Relaxed structures from a DFT study of interstitial C near the interface of SiO2 on 4H-SiC(1-100)

They can include metastable forms and reference structures, such as a clean host or a free molecule. Learned potentials proposed many of the starting structures, and made any amorphous part.

A periodic cell (C161H8O138Si224, charge -2), relaxed in HSE06:
531
Lattice="12.3112 10.0772 0 -12.3112 10.0772 0 -0.1149 0.7693 25.09" pbc="T T T"
C 4.616 7.188 0.149
Si -4.682 5.158 0.201
Si 4.535 5.275 0.175
C -4.542 7.064 0.207
C 7.771 7.062 0.204
C -7.702 7.186 0.175
C 1.496 7.176 0.242
H -9.269 10.024 0.188
H 3.043 10.026 0.181
Si -4.674 15.23 0.183
Si 4.53 15.351 0.192
Si 1.488 5.287 0.322
Si 1.484 15.366 0.333
C 1.495 17.255 0.252
Si -1.559 5.138 0.371
C -1.566 7.029 0.378
Si -1.558 15.218 0.367
C -1.565 17.11 0.373
Si 3.034 2.783 1.133
C -3.155 4.537 1.148
Si -9.251 7.759 1.142
Si -6.141 7.765 1.066
Si 3.066 7.758 1.125
Si 6.172 7.763 1.053
Si -6.21 12.766 1.149
Si 3.031 12.86 1.139
C -6.229 14.649 1.057
C -3.152 14.614 1.148
C 6.078 14.651 1.069
Si -0.009 2.644 1.172
Si -3.12 2.692 1.242
C -0.004 4.531 1.187
C 3.042 4.675 1.193
Si 9.218 7.75 1.206
Si -3.093 7.752 1.208
Si -0.024 7.754 1.187
C -9.262 9.627 1.212
C -6.139 9.649 1.177
C -3.115 9.648 1.197
C -0.071 9.633 1.208
C 3.048 9.628 1.204
C 9.198 9.649 1.194
C 6.174 9.65 1.171
Si -0.012 12.722 1.172
Si -3.12 12.771 1.242
Si 6.101 12.765 1.152
C -0.006 14.609 1.192
C 3.038 14.752 1.203
Si -0.028 17.833 1.192
C -0.07 19.712 1.208
C 1.536 2.085 2.043
Si -7.713 10.278 2.035
Si 1.505 10.268 2.049
Si 4.598 10.276 2.027
C -7.755 12.177 2.016
C 1.533 12.162 2.043
C 4.555 12.177 2.015
C -1.561 2.077 2.083
Si -10.806 10.269 2.053
Si -4.642 10.265 2.103
Si -1.583 10.26 2.107
Si 7.67 10.263 2.098
Si 10.729 10.26 2.105
C -4.674 12.16 2.08
C -1.563 12.154 2.086
C 7.638 12.16 2.079
Si -6.198 5.217 2.886
Si -3.127 5.211 2.927
Si 6.115 5.216 2.876
C -6.159 7.116 2.865
C -0.023 7.1 2.947
C 3.058 7.139 2.918
C 6.153 7.116 2.856
Si -3.127 15.288 2.925
C 3.056 17.216 2.931
Si -0.023 5.2 2.955
Si 3.051 5.252 2.953
C -3.101 7.107 2.959
Si -0.026 15.277 2.96
Si 3.047 15.329 2.962
C -3.098 17.184 2.958
C -0.022 17.178 2.952
Si -1.564 2.704 3.841
Si 1.519 2.708 3.823
C -4.664 4.595 3.81
C -1.579 4.592 3.822
C 1.516 4.598 3.847
C 4.59 4.602 3.809
Si -4.644 7.737 3.82
Si -1.56 7.733 3.842
Si 1.516 7.747 3.824
Si 7.667 7.735 3.814
Si -7.705 7.754 3.792
Si 4.607 7.753 3.782
C -10.807 9.636 3.831
C -7.713 9.642 3.815
C 1.502 9.636 3.825
C 4.598 9.642 3.807
Si -7.737 12.789 3.806
Si -4.658 12.785 3.837
Si -1.568 12.782 3.843
Si 1.514 12.785 3.823
Si 4.573 12.788 3.804
Si 7.656 12.784 3.835
C -4.665 14.673 3.808
C -1.581 14.669 3.827
C 4.588 14.68 3.815
Si -1.56 17.809 3.843
Si 1.515 17.826 3.833
C -4.641 9.625 3.857
C -1.573 9.621 3.862
C 7.673 9.624 3.851
C 10.742 9.622 3.86
C 1.513 14.675 3.852
Si -0.027 0.187 4.728
C -0.025 2.084 4.715
Si -9.261 10.265 4.708
Si -6.185 10.268 4.717
Si -3.106 10.262 4.741
Si -0.029 10.264 4.726
Si 3.048 10.264 4.698
Si 6.126 10.267 4.707
Si 9.208 10.261 4.735
C -9.264 12.16 4.707
C -6.197 12.161 4.698
C -3.11 12.159 4.723
C -0.028 12.161 4.716
C 3.045 12.161 4.701
C 6.115 12.161 4.691
C 9.205 12.159 4.719
Si -4.651 5.231 5.591
Si -1.572 5.229 5.599
Si 1.507 5.23 5.619
Si 4.589 5.231 5.586
C -7.714 7.129 5.578
C -4.644 7.123 5.595
C -1.566 7.12 5.612
C 1.509 7.125 5.605
C 4.596 7.128 5.568
C 7.668 7.122 5.589
Si -4.653 15.307 5.59
Si -1.576 15.306 5.604
Si 1.503 15.308 5.624
Si 4.587 15.31 5.59
C -1.563 17.197 5.613
C 1.511 17.203 5.614
Si -3.099 2.712 6.492
Si -0.032 2.712 6.488
C -3.105 4.601 6.482
C -0.042 4.602 6.498
C 3.053 4.601 6.495
Si -9.254 7.749 6.489
Si -3.104 7.75 6.494
Si -0.032 7.748 6.503
Si 3.055 7.747 6.478
Si -6.179 7.753 6.478
Si 6.131 7.75 6.468
C -9.265 9.637 6.486
C -6.181 9.639 6.486
C -3.1 9.638 6.508
C -0.033 9.636 6.498
C 3.042 9.636 6.472
C 6.13 9.639 6.473
C 9.216 9.638 6.5
Si -9.268 12.788 6.479
Si -6.188 12.788 6.467
Si -3.105 12.789 6.498
Si -0.039 12.79 6.488
Si 3.039 12.789 6.47
Si 6.124 12.788 6.457
C -6.192 14.675 6.466
C -3.109 14.678 6.486
C -0.045 14.68 6.503
C 3.05 14.68 6.498
C 6.12 14.676 6.465
Si -3.103 17.825 6.49
Si -0.032 17.825 6.509
C -0.028 19.713 6.5
Si 4.584 10.268 7.342
C -7.724 12.163 7.334
C 4.585 12.163 7.316
C 7.665 12.166 7.343
C -1.558 2.095 7.396
C 1.497 2.086 7.363
Si -10.805 10.269 7.384
Si -7.723 10.269 7.363
Si -4.642 10.273 7.377
Si -1.562 10.274 7.4
Si 1.503 10.269 7.373
Si 7.672 10.271 7.361
Si 10.753 10.273 7.396
C -4.649 12.165 7.358
C -1.564 12.173 7.399
C 1.493 12.164 7.355
C -6.17 7.127 8.244
C 6.139 7.126 8.231
Si -6.191 15.31 8.237
Si 6.12 15.313 8.232
Si -3.102 5.238 8.261
Si -0.05 5.234 8.282
Si 3.052 5.23 8.284
C -3.103 7.131 8.267
C -0.043 7.127 8.283
C 3.053 7.125 8.258
Si -3.108 15.314 8.269
Si -0.056 15.311 8.288
Si 3.047 15.311 8.286
C -3.101 17.207 8.261
C -0.04 17.204 8.291
C 3.058 17.205 8.273
Si 1.487 2.706 9.137
C -4.656 4.607 9.087
C 1.485 4.597 9.146
Si -7.692 7.746 9.145
Si 4.613 7.741 9.126
Si 1.507 7.752 9.149
Si 7.671 7.758 9.137
C -7.717 9.629 9.126
C -4.634 9.646 9.146
C 1.495 9.639 9.148
C 4.587 9.627 9.098
C 7.68 9.646 9.124
Si -7.719 12.794 9.092
Si -4.652 12.799 9.13
Si 1.481 12.785 9.126
Si 4.587 12.795 9.067
Si 7.664 12.798 9.11
C -4.659 14.684 9.1
Si -1.555 2.723 9.188
C -1.584 4.615 9.207
C 4.606 4.604 9.165
Si -4.639 7.761 9.151
Si -1.584 7.759 9.184
C -10.813 9.639 9.162
C -1.559 9.648 9.176
C 10.759 9.647 9.169
Si -1.565 12.801 9.192
C -1.588 14.693 9.214
C 1.483 14.676 9.152
C 4.604 14.684 9.159
Si -1.585 17.834 9.187
Si 1.509 17.83 9.161
C -9.262 12.136 9.922
C 3.049 12.135 9.897
C 6.106 12.165 9.93
Si -9.254 10.24 10.018
Si 3.056 10.238 9.997
Si -6.184 10.284 10
Si 6.122 10.283 9.957
Si 9.218 10.286 10.032
C -6.202 12.165 9.968
C -3.119 12.171 10.024
C 9.196 12.169 10.005
C -0.014 2.107 10.118
Si -3.098 10.29 10.05
Si -0.026 10.28 10.086
C -0.018 12.185 10.106
Si -0.028 20.356 10.097
Si -4.664 5.247 10.834
Si 1.481 5.244 10.917
C -7.648 7.127 10.924
C -4.633 7.146 10.929
C 1.508 7.137 10.92
C 4.65 7.129 10.898
C 7.67 7.15 10.905
Si -4.677 15.324 10.859
Si 1.471 15.323 10.926
C 1.512 17.214 10.935
Si 4.652 5.233 10.985
Si -1.593 5.267 11.017
C -1.606 7.162 10.987
Si -1.607 15.346 11.028
Si 4.644 15.311 10.972
C -1.611 17.241 10.991
Si -9.271 12.793 11.628
Si 3.032 12.787 11.596
C 3.029 4.605 11.73
C 6.127 9.705 11.703
Si -6.238 12.792 11.731
Si 6.062 12.769 11.683
C 3.031 14.675 11.729
C -3.192 4.575 11.768
Si 3.104 7.71 11.756
Si -6.137 7.822 11.828
Si -0.035 7.771 11.806
Si 6.157 7.831 11.778
C -9.24 9.579 11.796
C 3.069 9.583 11.772
C -6.173 9.693 11.761
C -3.096 9.712 11.836
C 9.22 9.714 11.81
Si -3.111 12.785 11.803
Si 9.213 12.773 11.779
C 6.204 14.641 11.834
C -3.201 14.661 11.791
Si -0.042 17.849 11.815
Si 3.108 17.785 11.774
Si -0.008 2.757 11.946
C -0.05 4.655 11.924
Si -3.142 7.836 11.868
C -0.023 9.636 11.879
Si -0.018 12.842 11.928
C -6.107 14.657 11.87
C -0.056 14.739 11.938
Si -3.162 17.916 11.858
C -0.028 19.714 11.892
Si -7.721 10.301 12.649
Si 4.594 10.292 12.62
Si 7.637 10.358 12.609
C 1.614 12.138 12.642
C -7.79 12.183 12.587
C 4.514 12.183 12.559
C 7.599 12.221 12.593
C -1.583 2.091 12.719
C 1.629 2.056 12.683
Si -10.746 10.226 12.704
Si 1.569 10.229 12.686
Si -4.667 10.359 12.678
C -4.709 12.229 12.652
C -1.578 12.178 12.712
Si -1.553 10.307 12.792
Si 10.744 10.289 12.817
O -3.62 4.949 13.119
O -3.607 15.038 13.138
O 3.266 6.946 13.201
O 3.294 17.005 13.219
O -0.086 7.104 13.3
O -0.086 17.187 13.309
Si 2.999 5.356 13.445
O 6.324 7.555 13.386
Si 2.99 15.417 13.436
O -5.926 7.514 13.451
O -3.345 7.574 13.494
Si 7.151 14.529 13.496
O -3.402 17.676 13.469
Si 0.083 5.512 13.616
Si -5.152 14.588 13.619
Si 0.069 15.598 13.645
H -1.663 2.49 13.739
H -1.646 12.566 13.738
O 7.307 12.917 13.84
O 2.129 12.614 13.918
O -5.001 12.945 13.878
O 2.16 2.498 13.968
H 4.642 9.839 14.021
H -7.684 9.842 14.052
O 7.57 9.778 14.11
Si -8.506 12.877 14.147
Si 3.769 12.859 14.104
O 1.565 5.25 14.17
O -10.602 9.688 14.22
O -4.704 9.731 14.182
O 1.725 9.715 14.206
O 1.568 15.337 14.17
O 4.01 4.417 14.27
Si -4.655 8.106 14.329
Si 7.578 8.146 14.28
O 4.002 14.483 14.306
O -1.5 9.844 14.36
O 10.782 9.809 14.382
O -5.676 5.132 14.827
O -0.914 5.084 14.809
O -0.889 15.213 14.876
O -5.685 15.318 14.887
O 4.224 12.141 15.443
O -7.963 12.256 15.5
O 2.736 7.707 15.734
Si 1.77 8.987 15.659
Si 1.727 19.074 15.681
O 7.502 7.942 15.832
O 2.757 17.806 15.753
O -4.652 7.818 15.917
O 0.229 8.544 15.944
Si -1.125 9.429 15.89
Si -1.224 19.429 15.936
O 0.2 18.616 15.981
O 4.906 6.234 16.23
O -1.277 3.057 16.417
Si -0.951 4.641 16.369
Si -0.847 14.777 16.449
Si 6.114 15.223 16.355
O -1.168 13.185 16.463
O 5.052 16.45 16.45
O -2.358 8.684 16.593
Si -5.937 15.383 16.615
O -2.44 18.662 16.621
O -10.007 10.098 16.733
O 2.324 10.093 16.717
Si 4.003 7.396 16.758
Si -8.335 7.515 16.815
O 11.415 10.649 16.837
O -0.796 10.702 16.799
O -4.385 14.66 16.78
Si 4.298 12.828 16.906
O 5.568 13.805 16.902
O 4.633 8.919 17.008
O -7.678 9.007 17.046
Si -7.965 13.004 16.958
O 2.978 3.798 17.095
O 0.472 4.867 17.134
O -2.165 5.392 17.108
O -6.746 13.982 17.147
O 0.657 14.962 17.079
O -4.874 5.282 17.22
Si 8.347 8.236 17.235
Si -3.795 8.332 17.237
O 3.078 13.84 17.183
O -1.885 15.514 17.393
Si -0.628 1.996 17.457
Si -0.559 12.105 17.489
O 0.93 2.36 17.677
Si 3.661 10.053 17.657
Si -8.675 10.171 17.676
O 1 12.45 17.749
Si 1.561 3.851 17.819
O 6.655 6.42 17.862
O 7.756 9.697 17.896
O 4.316 11.532 17.867
O -8.058 11.648 17.891
Si 1.632 13.935 17.861
Si -3.452 15.322 17.917
Si -3.508 5.5 18.001
O -4.542 9.581 17.992
O 3.261 7.048 18.183
O 3.268 17.184 18.217
O -3.608 7.11 18.322
C -4.253 16.874 18.257
O -1.268 2.175 18.925
O -1.211 12.171 18.954
O 3.244 9.541 19.137
O -3.361 14.121 19.092
O -3.474 4.346 19.153
O -9.067 9.61 19.154
O 1.797 4.241 19.372
Si 7.98 10.16 19.437
O 1.845 14.355 19.408
Si -8.98 8.037 19.54
Si 3.359 7.958 19.504
Si -4.297 10.126 19.535
O -2.716 9.724 19.635
O 9.559 9.774 19.619
O 7.868 11.841 19.778
O -4.46 11.735 19.892
O -7.532 7.746 20.187
O 4.789 7.707 20.184
Si -3.738 13.209 20.334
Si 8.532 13.284 20.307
O 2.085 7.606 20.426
O -0.617 8.107 20.358
O 6.985 9.299 20.448
O 2.057 17.746 20.436
O -0.637 18.226 20.37
Si -1.044 2.152 20.524
O -5.29 9.21 20.493
Si -1.014 12.19 20.554
Si -1.62 9.336 20.747
Si -1.676 19.439 20.73
Si 1.209 4.296 20.868
Si 1.209 14.392 20.885
Si 6.115 8.026 21.03
O -0.731 10.662 21.044
O 11.51 10.706 21.024
O -2.42 2.783 21.087
O 0.181 3.062 21.05
O 0.428 5.712 21.058
Si 0.641 7.32 21.053
Si -6.227 8.009 21.089
O 0.187 13.152 21.055
O 0.434 15.813 21.058
Si 0.607 17.425 21.059
O -2.41 12.721 21.153
O -5.431 6.605 21.273
O 6.9 6.642 21.334
O -4.468 14.216 21.441
O 7.776 14.217 21.452
O 2.432 4.111 21.958
O -2.61 8.952 21.964
O 9.674 8.976 21.965
O 2.433 14.203 21.973
Si -4.526 5.601 22.175
Si -4.488 15.683 22.152
O -3.099 6.408 22.358
O -3.062 16.489 22.375
O 5.499 8.38 22.502
O 0.652 7.88 22.564
O -6.827 8.312 22.557
O 0.643 17.958 22.578
Si -2.939 7.869 23.075
O -9.373 8.973 23.145
O 2.941 8.98 23.137
Si -2.94 17.956 23.07
Si 2.742 4.494 23.496
Si 2.741 14.578 23.51
Si 1.412 8.782 23.641
Si -7.835 8.919 23.631
Si 4.491 8.931 23.593
O -4.991 5.439 23.738
O -11.548 10.292 23.702
O 0.761 10.289 23.702
O -4.953 15.498 23.728
Si 1.405 18.859 23.652
O 4.089 5.405 23.766
O -7.333 10.479 23.756
O 4.964 10.5 23.762
O 4.089 15.49 23.778
O 1.461 5.406 23.921
O -4.305 8.228 23.926
O 8.01 8.239 23.931
O -1.816 10.934 23.919
O 10.497 10.946 23.915
O -4.66 10.97 23.887
O 7.649 10.981 23.883
O 1.459 15.49 23.931
H -1.629 5.487 24.052
O -1.666 8.086 24.061
H -1.618 15.563 24.051
O -1.665 18.184 24.061
Si -0.326 1.031 24.58
O 2.861 3.255 24.582
Si -0.326 11.105 24.581
Si -6.135 11.187 24.573
Si 6.173 11.193 24.569
Si -3.237 11.28 24.621
Si 9.073 11.281 24.618
O 2.861 13.337 24.589
O -0.086 2.647 24.787
O -0.09 12.722 24.787
O -6.353 12.792 24.767
O 5.962 12.801 24.767
O -3.224 12.898 24.836
O 9.087 12.901 24.834
